Relaxed point defects in Ti4MoSe4 (I4/m)

Each is one defect in a periodic cell, named by the atoms that it adds and removes. Nearby atoms may have rearranged, and its site needn't be the most stable one. Unless it was free, the lattice is the bulk crystal's, which may come from another functional.

One Se vacancy (Mo6Se23Ti24), relaxed in r2SCAN:
53
Lattice="0 -9.6355 0 9.6355 0 0 0 0 10.4498" pbc="T T T"
Mo 0 -9.594 0
Se 6.99 -9.059 0
Ti 6.01 -6.669 0
Ti 3.02 -5.961 0
Ti 6.653 -3.65 0
Ti 3.662 -2.974 0
Se 9.047 -2.667 0
Se 2.646 -0.581 0
Ti 1.794 -8.451 1.666
Ti 8.457 -7.836 1.749
Se 4.237 -7.468 1.736
Se 7.486 -5.417 1.738
Mo 4.824 -4.821 1.731
Se 2.157 -4.238 1.723
Se 5.406 -2.167 1.743
Ti 1.162 -1.832 1.738
Ti 7.81 -1.169 1.74
Se 0.581 -6.974 3.419
Mo 9.634 -9.631 3.47
Se 6.971 -9.051 3.489
Ti 5.978 -6.649 3.481
Ti 2.991 -5.974 3.469
Ti 6.655 -3.654 3.481
Ti 3.641 -2.975 3.47
Se 9.058 -2.653 3.486
Se 2.655 -0.557 3.465
Ti 1.812 -8.468 5.225
Ti 8.49 -7.809 5.225
Se 4.22 -7.459 5.225
Se 7.467 -5.406 5.225
Mo 4.817 -4.814 5.225
Se 2.168 -4.227 5.225
Se 5.396 -2.17 5.225
Ti 1.179 -1.815 5.225
Ti 7.804 -1.159 5.225
Mo 9.634 -9.631 6.98
Se 6.971 -9.051 6.96
Se 0.581 -6.974 7.031
Ti 5.978 -6.649 6.969
Ti 2.991 -5.974 6.981
Ti 6.655 -3.654 6.969
Ti 3.641 -2.975 6.98
Se 9.058 -2.653 6.964
Se 2.655 -0.557 6.985
Ti 8.457 -7.836 8.701
Se 4.237 -7.468 8.714
Se 7.486 -5.417 8.712
Mo 4.824 -4.821 8.719
Se 2.157 -4.238 8.727
Se 5.406 -2.167 8.706
Ti 1.162 -1.832 8.712
Ti 7.81 -1.169 8.71
Ti 1.794 -8.451 8.783
